Relaxed structures: Pnna BiTaO4(110) on Pna21 MgSiN2(100)

1 cell of BiTaO4(110) on 2 of MgSiN2(100), with [001] along [001]; the film is strained by +0.2% and −1.1% in the plane and +0.4% along its normal. The learned potential PET-MAD placed the film on the substrate, for up to three pairs of terminations. DFT then relaxed up to 6 Å on each side of the interface, with the rest of the substrate held and the rest of the film rigid, and the same atoms of each slab alone.

The interface (16 Bi, 28 Mg, 56 N, 64 O, 28 Si and 16 Ta atoms), relaxed in r2SCAN+rVV10:
208
Lattice="4.9739 0 0 0 12.8906 0 0 0 53.76" pbc="T T F"
N 0.395 5.487 7.298
Mg 2.405 5.611 7.345
N 0.395 11.932 7.298
Mg 2.405 12.056 7.345
N 0.695 2.598 7.645
N 0.695 9.043 7.645
Si 2.312 2.469 7.86
Si 2.312 8.914 7.86
N 3.196 3.856 8.089
N 3.196 10.301 8.089
Mg 4.969 0.757 8.197
Si 4.957 4.114 8.151
Mg 4.969 7.202 8.197
Si 4.957 10.56 8.151
N 2.885 0.973 8.395
N 2.885 7.418 8.395
N 0.364 4.202 9.918
N 0.364 10.648 9.918
Si 2.409 0.785 10.125
Mg 2.485 4.057 10.095
Si 2.409 7.231 10.125
Mg 2.485 10.502 10.095
N 0.696 0.611 10.211
N 0.696 7.056 10.211
N 3.193 5.838 10.74
N 3.193 12.283 10.74
Si 4.924 5.625 10.834
Si 4.924 12.07 10.834
Mg 4.971 2.423 10.898
Mg 4.971 8.868 10.898
N 2.866 2.216 11.03
N 2.866 8.662 11.03
N 0.383 5.444 12.525
N 0.383 11.889 12.525
Si 2.422 2.414 12.728
Mg 2.485 5.654 12.657
Si 2.422 8.859 12.728
Mg 2.485 12.099 12.657
N 0.694 2.606 12.841
N 0.694 9.052 12.841
N 3.18 3.839 13.355
N 3.18 10.284 13.355
Mg 4.971 0.792 13.539
Si 4.909 4.031 13.468
Mg 4.971 7.237 13.539
Si 4.909 10.476 13.468
N 2.87 1.001 13.671
N 2.87 7.447 13.671
N 0.383 4.224 15.156
N 0.383 10.669 15.156
Mg 2.485 4.014 15.288
Mg 2.485 10.46 15.288
Si 2.422 0.809 15.359
Si 2.422 7.254 15.359
N 0.694 0.616 15.472
N 0.694 7.061 15.472
N 3.18 5.829 15.986
N 3.18 12.274 15.986
Si 4.909 5.637 16.099
Si 4.909 12.082 16.099
Mg 4.971 2.431 16.17
Mg 4.971 8.876 16.17
N 2.87 2.221 16.302
N 2.87 8.667 16.302
N 0.383 5.444 17.786
N 0.383 11.889 17.786
Mg 2.485 5.654 17.918
Mg 2.485 12.099 17.918
Si 2.422 2.414 17.989
Si 2.422 8.859 17.989
N 0.694 2.606 18.102
N 0.694 9.052 18.102
N 3.18 3.839 18.616
N 3.18 10.284 18.616
Si 4.909 4.031 18.729
Si 4.909 10.476 18.729
Mg 4.971 0.792 18.8
Mg 4.971 7.237 18.8
N 2.87 1.001 18.932
N 2.87 7.447 18.932
N 0.382 4.218 20.424
N 0.379 10.685 20.411
Mg 2.49 4.037 20.547
Si 2.423 0.819 20.62
Si 2.427 7.247 20.627
Mg 2.483 10.473 20.553
N 0.693 0.64 20.738
N 0.699 7.044 20.726
N 3.188 5.832 21.285
Si 4.908 12.101 21.347
N 3.178 12.294 21.261
Si 4.918 5.631 21.372
Mg 4.962 8.858 21.382
Mg 0.016 2.445 21.477
N 2.865 8.674 21.535
N 2.87 2.243 21.551
N 0.389 11.89 23.026
N 0.417 5.428 23.058
Si 2.48 2.449 23.237
Si 2.421 8.874 23.229
Mg 2.485 12.088 23.219
Mg 2.52 5.616 23.275
N 0.686 9.032 23.298
N 0.75 2.601 23.467
Si 4.858 10.438 23.847
N 3.23 3.814 23.929
N 3.167 10.283 23.855
Si 4.917 4.042 24.013
Mg 0.082 7.227 24.045
Mg 0.015 0.756 24.092
N 2.946 1.018 24.179
N 2.881 7.454 24.161
O 0.322 10.662 25.435
O 0.357 4.41 25.599
O 0.723 0.47 25.9
O 0.143 7.146 26.029
Bi 2.391 1.787 26.105
Bi 3.081 7.948 26.27
Ta 1.231 11.591 26.76
O 2.497 5.922 27.009
Ta 0.701 5.572 27.126
O 2.778 12.788 27.308
O 2.232 10.168 27.442
O 0.112 11.575 28.21
O 0.756 4.056 28.305
O 4.623 1.51 28.433
O 4.832 6.539 28.632
Ta 3.796 12.837 29.033
O 2.784 8.072 29.27
Bi 4.129 3.36 29.42
Bi 1.535 9.721 29.548
O 2.513 1.019 30.027
O 3.027 11.192 29.972
Ta 3.917 6.981 30.328
O 0.009 12.784 30.645
O 0.483 2.704 30.948
O 4.541 5.18 30.89
O 0.074 8.15 31.161
Ta 1.307 0.994 31.503
O 2.525 6.846 31.725
O 2.115 9.579 31.829
Bi 1.203 4.528 32.157
Bi 3.695 10.973 32.16
O 2.122 12.379 32.499
O 2.514 2.22 32.603
Ta 1.324 8.095 32.873
O 0.1 1.055 33.136
O 0.519 6.362 33.389
O 4.611 3.897 33.479
O 0.044 9.205 33.729
Ta 3.804 2.165 34.001
O 2.603 8.048 34.278
O 3.014 10.782 34.379
Bi 3.925 5.731 34.709
Bi 1.433 12.176 34.712
O 3.004 0.694 35.05
O 2.612 3.429 35.152
Ta 3.804 9.301 35.424
O 0.051 2.262 35.686
O 4.611 7.567 35.938
O 0.515 5.102 36.033
O 0.112 10.408 36.281
Ta 1.325 3.37 36.552
O 2.525 9.254 36.828
O 2.115 11.987 36.931
Bi 3.695 0.49 37.262
Bi 1.203 6.935 37.259
O 2.122 1.896 37.601
O 2.514 4.628 37.705
Ta 1.324 10.503 37.975
O 0.1 3.463 38.238
O 0.519 8.769 38.491
O 4.611 6.305 38.581
O 0.044 11.612 38.831
Ta 3.804 4.573 39.103
O 2.603 10.455 39.38
O 3.014 0.299 39.482
Bi 1.433 1.693 39.814
Bi 3.925 8.139 39.812
O 3.004 3.102 40.152
O 2.612 5.837 40.254
Ta 3.804 11.709 40.526
O 0.101 4.617 40.788
O 4.489 10.004 41.113
O 0.461 7.52 41.16
O 0.035 12.881 41.456
Ta 1.254 5.851 41.646
O 2.401 11.733 41.826
O 2.127 1.567 42.045
Bi 3.719 2.997 42.309
O 2.688 7.279 42.475
Bi 1.345 9.4 42.524
O 2.265 4.472 42.752
Ta 1.394 0.002 43.011
O 0.177 5.867 43.332
O 0.364 11.35 43.736
O 0.31 1.373 43.965
Ta 3.752 7.462 44.008
O 0.413 8.382 44.106
O 2.928 9.186 44.363
O 2.722 12.637 44.358
O 3.081 2.932 44.8
Bi 1.662 4.684 44.91
O 3.122 6.258 45.269
Bi 3.936 11.178 45.311
Ta 4.434 1.798 45.563
O 0.539 2.963 46.386
O 4.385 0.184 46.46

The strained slab of Pnna BiTaO4(110) alone (16 Bi, 64 O and 16 Ta atoms), relaxed in r2SCAN+rVV10:
96
Lattice="4.9739 0 0 0 12.8906 0 0 0 34.56" pbc="T T F"
O 0.739 12.485 6.802
O 4.546 9.734 7.025
Ta 0.709 10.921 7.783
O 1.941 6.383 7.912
Bi 1.244 1.466 8.022
Bi 3.45 8.046 8.312
O 2.059 9.731 8.499
O 4.62 4.417 8.894
O 2.295 12.78 8.978
O 1.986 3.429 9.166
Ta 1.238 5.374 9.277
O 4.614 1.343 9.396
O 4.806 11.33 9.364
O 0.085 6.857 9.935
Ta 3.69 12.702 10.315
Bi 3.686 3.371 10.491
O 2.971 8.232 10.484
O 2.535 5.476 10.708
Bi 1.45 9.644 10.974
O 2.971 11.13 11.258
O 2.675 1.032 11.402
Ta 3.87 6.825 11.657
O 0.094 12.741 11.803
O 4.785 5.21 12.042
O 0.616 2.694 12.225
O 0.083 8.069 12.488
Ta 1.288 1.034 12.769
O 2.548 6.817 13.031
O 2.138 9.55 13.135
Bi 1.225 4.498 13.463
Bi 3.718 10.943 13.466
O 2.144 12.349 13.804
O 2.537 2.191 13.908
Ta 1.347 8.066 14.179
O 0.122 1.026 14.442
O 0.541 6.332 14.695
O 4.634 3.868 14.784
O 0.067 9.175 15.035
Ta 3.827 2.136 15.307
O 2.626 8.018 15.583
O 3.037 10.753 15.685
Bi 3.948 5.702 16.015
Bi 1.455 12.146 16.017
O 3.026 0.665 16.356
O 2.635 3.4 16.458
Ta 3.827 9.271 16.73
O 0.074 2.233 16.992
O 4.633 7.538 17.244
O 0.538 5.072 17.339
O 0.135 10.379 17.587
Ta 1.347 3.34 17.858
O 2.548 9.224 18.133
O 2.138 11.957 18.237
Bi 3.718 0.46 18.568
Bi 1.225 6.906 18.565
O 2.144 1.866 18.906
O 2.537 4.598 19.011
Ta 1.347 10.474 19.281
O 0.122 3.433 19.544
O 0.541 8.74 19.797
O 4.634 6.276 19.887
O 0.067 11.583 20.137
Ta 3.827 4.544 20.409
O 2.626 10.426 20.686
O 3.037 0.27 20.787
Bi 1.455 1.663 21.119
Bi 3.948 8.109 21.117
O 3.026 3.072 21.458
O 2.635 5.807 21.56
Ta 3.827 11.679 21.832
O 0.124 4.588 22.094
O 4.511 9.974 22.419
O 0.483 7.49 22.466
O 0.058 12.852 22.762
Ta 1.277 5.821 22.952
O 2.424 11.703 23.132
O 2.15 1.538 23.351
Bi 3.741 2.967 23.615
O 2.71 7.25 23.78
Bi 1.367 9.37 23.829
O 2.287 4.443 24.058
Ta 1.417 12.864 24.317
O 0.199 5.838 24.637
O 0.387 11.321 25.042
O 0.333 1.343 25.27
Ta 3.775 7.433 25.313
O 0.436 8.352 25.412
O 2.95 9.156 25.669
O 2.745 12.607 25.664
O 3.104 2.902 26.105
Bi 1.684 4.654 26.216
O 3.145 6.228 26.575
Bi 3.958 11.148 26.617
Ta 4.457 1.769 26.869
O 0.562 2.933 27.692
O 4.408 0.154 27.766

The interface (16 Bi, 28 Mg, 56 N, 64 O, 28 Si and 16 Ta atoms), relaxed in r2SCAN+rVV10:
208
Lattice="4.9739 0 0 0 12.8906 0 0 0 53.76" pbc="T T F"
N 0.395 5.487 6.937
N 0.395 11.932 6.937
Mg 2.405 5.611 6.984
Mg 2.405 12.056 6.984
N 0.695 2.598 7.285
N 0.695 9.043 7.285
Si 2.312 2.469 7.499
Si 2.312 8.914 7.499
N 3.196 3.856 7.728
N 3.196 10.301 7.728
Mg 4.969 0.757 7.836
Si 4.957 4.114 7.79
Mg 4.969 7.202 7.836
Si 4.957 10.56 7.79
N 2.885 0.973 8.035
N 2.885 7.418 8.035
N 0.364 4.202 9.558
N 0.364 10.648 9.558
Mg 2.485 4.057 9.734
Mg 2.485 10.502 9.734
Si 2.409 0.785 9.764
Si 2.409 7.231 9.764
N 0.696 0.611 9.85
N 0.696 7.056 9.85
N 3.193 5.838 10.379
N 3.193 12.283 10.379
Mg 4.971 2.423 10.537
Si 4.924 5.625 10.473
Mg 4.971 8.868 10.537
Si 4.924 12.07 10.473
N 2.866 2.216 10.669
N 2.866 8.662 10.669
N 0.383 5.444 12.165
N 0.383 11.889 12.165
Mg 2.485 5.654 12.296
Mg 2.485 12.099 12.296
Si 2.422 2.414 12.368
Si 2.422 8.859 12.368
N 0.694 2.606 12.481
N 0.694 9.052 12.481
N 3.18 3.839 12.995
N 3.18 10.284 12.995
Si 4.909 4.031 13.107
Si 4.909 10.476 13.107
Mg 4.971 0.792 13.179
Mg 4.971 7.237 13.179
N 2.87 1.001 13.311
N 2.87 7.447 13.311
N 0.383 4.224 14.795
N 0.383 10.669 14.795
Mg 2.485 4.014 14.927
Mg 2.485 10.46 14.927
Si 2.422 0.809 14.998
Si 2.422 7.254 14.998
N 0.694 0.616 15.111
N 0.694 7.061 15.111
N 3.18 5.829 15.625
N 3.18 12.274 15.625
Si 4.909 5.637 15.738
Si 4.909 12.082 15.738
Mg 4.971 2.431 15.809
Mg 4.971 8.876 15.809
N 2.87 2.221 15.941
N 2.87 8.667 15.941
N 0.383 5.444 17.425
N 0.383 11.889 17.425
Si 2.422 2.414 17.629
Mg 2.485 5.654 17.557
Si 2.422 8.859 17.629
Mg 2.485 12.099 17.557
N 0.694 2.606 17.741
N 0.694 9.052 17.741
N 3.18 3.839 18.256
N 3.18 10.284 18.256
Mg 4.971 0.792 18.44
Si 4.909 4.031 18.368
Mg 4.971 7.237 18.44
Si 4.909 10.476 18.368
N 2.87 1.001 18.572
N 2.87 7.447 18.572
N 0.379 4.211 20.054
N 0.366 10.716 20.073
Mg 2.482 4.054 20.211
Mg 2.476 10.534 20.167
Si 2.43 0.842 20.259
Si 2.43 7.23 20.274
N 0.704 0.643 20.356
N 0.699 7.034 20.377
Mg 4.954 8.84 20.936
N 3.175 12.323 20.931
Si 4.909 5.61 21.019
N 3.187 5.832 20.959
Si 4.899 12.156 20.994
Mg 0.005 2.422 21.093
N 2.845 8.742 21.071
N 2.881 2.249 21.198
N 0.408 5.358 22.685
N 0.391 11.977 22.736
Si 2.447 8.912 22.752
Si 2.45 2.298 22.893
N 0.704 9.086 22.919
Mg 2.47 12.179 22.935
N 0.724 2.491 23.013
Si 4.795 10.459 23.198
Mg 2.543 5.559 23.258
N 3.171 10.341 23.414
Si 0.028 3.935 23.599
Mg 0.014 7.211 23.626
N 2.929 7.54 23.568
N 3.28 3.622 23.715
N 2.833 0.989 23.94
Mg 4.934 0.8 24.081
O 0.658 4.215 25.09
O 3.277 5.76 25.358
O 0.653 7.05 25.466
Bi 2.635 7.776 25.725
Bi 2.789 2.544 25.787
O 4.557 0.932 26.169
Ta 4.862 5.442 26.494
O 4.149 3.8 27.224
O 3.821 6.642 27.668
O 1.284 5.509 27.803
O 0.77 11.482 27.751
Ta 4.897 0.268 27.937
O 1.602 8.277 28.192
O 1.415 1.233 28.469
Ta 2.386 6.729 28.941
O 3.514 12.332 28.997
O 3.876 1.848 29.075
Bi 2.041 10.306 29.097
Bi 4.84 3.729 29.458
O 3.125 4.987 29.829
O 3.552 7.843 30.091
Ta 2.524 0.879 30.193
O 1.129 6.615 30.478
O 1.501 12.134 30.563
O 0.738 9.585 30.714
O 1.327 2.057 31.066
Ta 4.934 7.856 31.36
O 3.78 0.799 31.611
O 4.189 3.532 31.715
Bi 2.61 4.926 32.046
Bi 0.128 11.371 32.043
O 4.183 6.332 32.385
O 3.79 9.063 32.489
Ta 0.007 2.048 32.759
O 1.231 7.899 33.022
O 0.812 0.315 33.275
O 1.694 10.741 33.365
O 1.287 3.158 33.615
Ta 2.501 9.009 33.887
O 3.702 2.001 34.164
O 3.29 4.735 34.265
Bi 4.872 6.129 34.597
Bi 2.38 12.575 34.596
O 3.301 7.538 34.936
O 3.693 10.273 35.038
Ta 2.5 3.254 35.31
O 1.28 9.105 35.572
O 1.694 1.52 35.825
O 0.816 11.945 35.919
O 1.219 4.361 36.167
Ta 0.006 10.213 36.438
O 3.78 3.207 36.714
O 4.189 5.94 36.817
Bi 0.128 0.888 37.145
Bi 2.61 7.333 37.148
O 4.183 8.739 37.487
O 3.79 11.471 37.591
Ta 0.007 4.456 37.861
O 1.231 10.306 38.124
O 0.812 2.722 38.377
O 1.694 0.258 38.467
O 1.287 5.565 38.717
Ta 2.501 11.416 38.989
O 3.702 4.408 39.266
O 3.29 7.143 39.368
Bi 2.38 2.092 39.698
Bi 4.872 8.536 39.7
O 3.301 9.945 40.038
O 3.693 12.68 40.14
Ta 2.5 5.661 40.412
O 1.169 11.418 40.648
O 1.763 3.902 40.956
O 1.021 1.359 41.156
O 1.185 6.75 41.272
Ta 4.957 12.6 41.557
O 3.753 5.667 41.837
O 4.228 8.453 41.936
Bi 2.539 9.879 42.308
Bi 0.321 3.176 42.445
O 3.937 1.266 42.53
O 3.581 11.692 42.635
Ta 4.968 6.932 42.893
O 1.071 12.303 43.245
O 0.923 5.233 43.634
Ta 2.53 0.561 43.655
O 1.67 2.286 43.816
O 1.262 8.003 43.776
O 3.619 6.847 44.343
O 3.34 9.606 44.372
Bi 2.544 5.087 44.935
O 3.132 0.151 45.274
Ta 2.277 8.268 45.534
O 1.038 9.565 46.006
Bi 4.247 10.651 45.979
O 1.743 6.535 46.18
O 3.485 8.873 46.844

The strained slab of Pnna BiTaO4(110) alone (16 Bi, 64 O and 16 Ta atoms), relaxed in r2SCAN+rVV10:
96
Lattice="4.9739 0 0 0 12.8906 0 0 0 35.84" pbc="T T F"
O 3.959 4.575 6.936
O 0.703 6.937 7.63
Bi 3.178 2.797 7.845
O 1.426 3.908 7.858
Ta 0.159 5.198 8.258
O 4.37 0.568 8.531
Bi 4.881 8.366 8.895
O 4.07 3.884 9.436
O 3.796 6.618 9.448
O 0.804 11.249 9.945
O 1.187 5.484 10.037
Ta 4.954 0.112 10.145
O 1.571 8.262 10.154
O 1.478 1.214 10.521
Ta 2.446 6.552 10.915
O 3.932 1.794 11.175
Bi 2.159 10.351 11.304
O 3.543 12.232 11.253
Bi 4.932 3.655 11.49
O 3.226 5.03 11.858
O 3.723 7.83 11.929
Ta 2.53 0.898 12.234
O 1.301 6.761 12.529
O 1.454 12.144 12.595
O 0.747 9.597 12.82
O 1.334 2.069 13.134
Ta 4.938 7.866 13.38
O 3.777 0.809 13.66
O 4.187 3.542 13.763
Bi 2.607 4.935 14.094
Bi 0.125 11.381 14.091
O 4.181 6.341 14.433
O 3.788 9.073 14.537
Ta 0.004 2.058 14.808
O 1.228 7.908 15.071
O 0.809 0.324 15.324
O 1.691 10.75 15.413
O 1.284 3.167 15.664
Ta 2.498 9.018 15.935
O 3.699 2.01 16.212
O 3.288 4.745 16.314
Bi 4.869 6.138 16.646
Bi 2.377 12.584 16.644
O 3.298 7.547 16.984
O 3.69 10.282 17.086
Ta 2.498 3.263 17.358
O 1.277 9.115 17.621
O 1.691 1.53 17.873
O 0.813 11.955 17.968
O 1.216 4.371 18.215
Ta 0.003 10.223 18.487
O 3.777 3.216 18.762
O 4.187 5.949 18.866
Bi 0.125 0.898 19.193
Bi 2.607 7.343 19.197
O 4.181 8.749 19.535
O 3.788 11.481 19.639
Ta 0.004 4.465 19.91
O 1.228 10.316 20.173
O 0.809 2.732 20.426
O 1.691 0.267 20.515
O 1.284 5.575 20.766
Ta 2.498 11.426 21.038
O 3.699 4.418 21.314
O 3.288 7.152 21.416
Bi 2.377 2.101 21.746
Bi 4.869 8.546 21.748
O 3.298 9.955 22.087
O 3.69 12.69 22.188
Ta 2.498 5.671 22.461
O 1.167 11.428 22.697
O 1.76 3.911 23.005
O 1.018 1.369 23.205
O 1.182 6.759 23.321
Ta 4.954 12.61 23.605
O 3.75 5.676 23.886
O 4.225 8.462 23.984
Bi 2.537 9.888 24.356
Bi 0.319 3.185 24.494
O 3.934 1.275 24.578
O 3.578 11.702 24.684
Ta 4.965 6.941 24.941
O 1.068 12.312 25.294
Ta 2.527 0.571 25.703
O 0.92 5.243 25.683
O 1.259 8.013 25.824
O 1.668 2.296 25.865
O 3.616 6.857 26.391
O 3.337 9.615 26.421
Bi 2.541 5.097 26.984
O 3.129 0.161 27.323
Ta 2.275 8.277 27.583
Bi 4.245 10.661 28.027
O 1.036 9.574 28.054
O 1.74 6.544 28.228
O 3.482 8.883 28.893
